Relaxed surfaces of In2Rh2O7 (Fd-3m)

Miller indices refer to the conventional cell with roughly a = 10.0 Å. A slab's termination, or an adsorbate's site, needn't be the most stable one. Unless it was free, the lattice is the bulk crystal's, which may come from another functional.

A (111) slab (8 In, 28 O and 8 Rh atoms, net moment 7.9 μB), relaxed in RPBE with the first 22 atoms held:
44
Lattice="7.1752 0 0 -3.5876 6.2139 0 0 0 24.5925" pbc="T T F"
O 1.794 1.407 5.944
O 0.321 3.957 5.944
O 3.266 3.957 5.944
Rh 0.048 2.099 6.465
Rh 3.539 2.099 6.465
Rh 1.794 5.123 6.465
In -1.794 5.178 6.455
O 3.829 0.139 6.877
O 6.934 0.139 6.877
O 5.381 2.829 6.877
O 0.248 2.215 8.401
O 3.339 2.215 8.401
O 1.794 4.891 8.401
O -1.794 5.178 8.619
In 0 0 9.351
In 3.588 0 9.351
In -1.794 3.107 9.351
Rh 1.794 3.107 9.351
O 5.381 1.036 10.084
O 1.794 1.361 10.314
O 0.282 3.98 10.314
O 3.305 3.98 10.314
O -1.794 3.437 11.777
O -3.302 6.049 11.777
O -0.286 6.049 11.777
Rh 1.794 1.025 12.276
In 5.381 1.036 12.29
Rh -0.009 4.148 12.276
Rh 3.596 4.148 12.276
O 0.27 2.227 12.753
O 3.318 2.227 12.753
O 1.794 4.867 12.753
O 1.794 0.715 14.255
O -0.277 4.303 14.255
O 3.865 4.303 14.255
O 5.381 1.036 14.51
In 0.054 2.102 15.127
In 3.534 2.102 15.127
In 1.794 5.116 15.127
Rh -1.794 5.178 15.382
O 1.794 3.107 15.899
O -1.794 3.411 16.15
O -3.325 6.062 16.15
O -0.263 6.062 16.15

A (111) slab with OH added as an adsorbate (1 H, 8 In, 29 O and 8 Rh atoms, net moment 8.8 μB), relaxed in RPBE with the first 22 atoms held:
46
Lattice="7.1752 0 0 -3.5876 6.2139 0 0 0 24.5925" pbc="T T F"
O -1.794 3.41 5.94
O -3.326 6.063 5.94
O -0.262 6.063 5.94
O 1.794 3.107 6.19
Rh -1.794 5.178 6.711
In 0.052 2.102 6.959
In 3.535 2.102 6.959
In 1.794 5.118 6.959
O 5.381 1.036 7.59
O 1.794 0.712 7.835
O -0.281 4.305 7.835
O 3.868 4.305 7.835
O 0.282 2.234 9.31
O 3.305 2.234 9.31
O 1.794 4.852 9.31
Rh 1.794 1.036 9.812
In 5.381 1.036 9.812
Rh 0 4.143 9.812
Rh 3.588 4.143 9.812
O -1.794 3.433 10.314
O -3.305 6.051 10.314
O -0.282 6.051 10.314
O 0.306 3.975 11.748
O 1.797 1.365 11.78
O 3.309 3.973 11.785
O 5.37 1.04 12.011
In 3.552 0.049 12.729
Rh 1.791 3.108 12.741
In 5.314 3.106 12.742
In -3.583 6.209 12.699
O -1.79 5.177 13.402
O 0.233 2.242 13.658
O 3.273 2.235 13.741
O 1.768 4.884 13.666
O 6.934 0.135 15.131
O 3.848 0.126 15.184
O 5.39 2.822 15.156
Rh 0.051 2.088 15.575
Rh 1.807 5.113 15.585
In -1.792 5.184 15.602
Rh 3.587 2.062 15.731
O 1.786 1.366 16.115
O 0.339 3.938 16.09
O 3.287 3.977 16.133
O 4.275 1.708 17.543
H 3.752 2.236 18.173

A (111) slab with OH added as an adsorbate (1 H, 8 In, 29 O and 8 Rh atoms, net moment 6.8 μB), relaxed in RPBE with the first 22 atoms held:
46
Lattice="7.1752 0 0 -3.5876 6.2139 0 0 0 24.5925" pbc="T T F"
O 1.794 1.407 5.944
O 0.321 3.957 5.944
O 3.266 3.957 5.944
Rh 0.048 2.099 6.465
Rh 3.539 2.099 6.465
Rh 1.794 5.123 6.465
In -1.794 5.178 6.455
O 3.829 0.139 6.877
O 6.934 0.139 6.877
O 5.381 2.829 6.877
O 0.248 2.215 8.401
O 3.339 2.215 8.401
O 1.794 4.891 8.401
O -1.794 5.178 8.619
In 0 0 9.351
In 3.588 0 9.351
In -1.794 3.107 9.351
Rh 1.794 3.107 9.351
O 5.381 1.036 10.084
O 1.794 1.361 10.314
O 0.282 3.98 10.314
O 3.305 3.98 10.314
O -1.793 3.443 11.759
O -3.309 6.03 11.789
O -0.27 6.038 11.767
Rh 1.792 1.008 12.227
In 5.376 1.03 12.288
Rh -0.011 4.139 12.298
Rh 3.603 4.126 12.311
O 0.269 2.21 12.741
O 3.304 2.206 12.734
O 1.798 4.844 12.849
O 1.801 0.667 14.185
O 3.982 4.149 14.313
O -0.351 4.239 14.308
O 5.36 1.124 14.505
In 0.118 2.012 15.042
In 3.429 1.984 15.071
In 1.729 5.169 15.205
Rh -1.823 5.261 15.318
O 1.775 3.107 15.869
O -3.414 6.16 16.065
O -0.228 6.156 16.179
O -1.761 3.737 16.579
H -0.881 4.969 17.72
O -1.32 4.089 17.886

A (111) slab with O2H added as an adsorbate (1 H, 8 In, 30 O and 8 Rh atoms, net moment 8.9 μB), relaxed in RPBE with the first 22 atoms held:
47
Lattice="7.1752 0 0 -3.5876 6.2139 0 0 0 24.5925" pbc="T T F"
O -1.794 3.41 5.94
O -3.326 6.063 5.94
O -0.262 6.063 5.94
O 1.794 3.107 6.19
Rh -1.794 5.178 6.711
In 0.052 2.102 6.959
In 3.535 2.102 6.959
In 1.794 5.118 6.959
O 5.381 1.036 7.59
O 1.794 0.712 7.835
O -0.281 4.305 7.835
O 3.868 4.305 7.835
O 0.282 2.234 9.31
O 3.305 2.234 9.31
O 1.794 4.852 9.31
Rh 1.794 1.036 9.812
In 5.381 1.036 9.812
Rh 0 4.143 9.812
Rh 3.588 4.143 9.812
O -1.794 3.433 10.314
O -3.305 6.051 10.314
O -0.282 6.051 10.314
O 0.302 3.968 11.746
O 1.802 1.363 11.789
O 3.308 3.972 11.787
O 5.366 1.044 12.015
In 3.546 0.057 12.731
Rh 1.787 3.112 12.746
In 5.322 3.114 12.729
In 3.587 6.209 12.7
O -1.791 5.176 13.402
O 0.234 2.26 13.666
O 1.75 4.881 13.667
O 3.272 2.256 13.76
O 6.926 0.144 15.094
O 3.837 0.137 15.174
O 5.389 2.822 15.18
Rh 0.049 2.089 15.582
Rh 1.803 5.132 15.584
In -1.806 5.183 15.597
Rh 3.591 2.068 15.733
O 1.772 1.363 16.126
O 0.337 3.949 16.105
O 3.294 3.998 16.128
O 5.384 0.984 17.641
O 4.132 1.748 17.616
H 5.504 0.905 18.61

A (111) slab with O2H added as an adsorbate (1 H, 8 In, 30 O and 8 Rh atoms, net moment 6.8 μB), relaxed in RPBE with the first 22 atoms held:
47
Lattice="7.1752 0 0 -3.5876 6.2139 0 0 0 24.5925" pbc="T T F"
O 1.794 1.407 5.944
O 0.321 3.957 5.944
O 3.266 3.957 5.944
Rh 0.048 2.099 6.465
Rh 3.539 2.099 6.465
Rh 1.794 5.123 6.465
In -1.794 5.178 6.455
O 3.829 0.139 6.877
O 6.934 0.139 6.877
O 5.381 2.829 6.877
O 0.248 2.215 8.401
O 3.339 2.215 8.401
O 1.794 4.891 8.401
O -1.794 5.178 8.619
In 0 0 9.351
In 3.588 0 9.351
In -1.794 3.107 9.351
Rh 1.794 3.107 9.351
O 5.381 1.036 10.084
O 1.794 1.361 10.314
O 0.282 3.98 10.314
O 3.305 3.98 10.314
O -0.279 6.058 11.737
O -1.784 3.436 11.794
O -3.294 6.06 11.766
Rh 3.597 4.15 12.245
Rh 1.802 1.034 12.286
In 5.389 1.038 12.286
Rh 0.007 4.162 12.296
O 1.816 4.863 12.717
O 0.282 2.242 12.827
O 3.312 2.241 12.752
O 3.874 4.324 14.213
O -0.214 4.53 14.228
O 1.852 0.664 14.27
O 5.328 0.982 14.47
In 3.592 2.183 15.103
In 1.921 5.116 15.144
In 0.051 1.952 15.24
Rh -1.808 5.125 15.26
O 1.782 3.09 15.827
O -1.75 3.292 16.014
O -3.412 6.07 16.172
O -0.273 6.022 16.355
O -0.463 5.885 17.787
H 1.318 0.252 17.862
O 2.161 0.645 18.211

A (111) slab (8 In, 28 O and 8 Rh atoms, net moment 7.8 μB), relaxed in RPBE with the first 22 atoms held:
44
Lattice="7.1752 0 0 -3.5876 6.2139 0 0 0 24.5925" pbc="T T F"
O -1.794 3.41 5.94
O -3.326 6.063 5.94
O -0.262 6.063 5.94
O 1.794 3.107 6.19
Rh -1.794 5.178 6.711
In 0.052 2.102 6.959
In 3.535 2.102 6.959
In 1.794 5.118 6.959
O 5.381 1.036 7.59
O 1.794 0.712 7.835
O -0.281 4.305 7.835
O 3.868 4.305 7.835
O 0.282 2.234 9.31
O 3.305 2.234 9.31
O 1.794 4.852 9.31
Rh 1.794 1.036 9.812
In 5.381 1.036 9.812
Rh 0 4.143 9.812
Rh 3.588 4.143 9.812
O -1.794 3.433 10.314
O -3.305 6.051 10.314
O -0.282 6.051 10.314
O 1.792 1.363 11.792
O 0.287 3.973 11.773
O 3.303 3.981 11.789
O 5.375 1.04 12.012
In 3.563 0.011 12.691
In -1.804 3.128 12.681
In -3.58 6.206 12.692
Rh 1.786 3.113 12.767
O -1.792 5.177 13.399
O 0.236 2.231 13.686
O 3.324 2.229 13.699
O 1.776 4.898 13.683
O 3.815 0.148 15.204
O 6.929 0.144 15.19
O 5.37 2.842 15.214
Rh 0.038 2.108 15.613
Rh 3.529 2.109 15.626
Rh 1.784 5.132 15.611
In -1.798 5.181 15.587
O 1.783 1.417 16.133
O 0.308 3.969 16.128
O 3.254 3.968 16.138
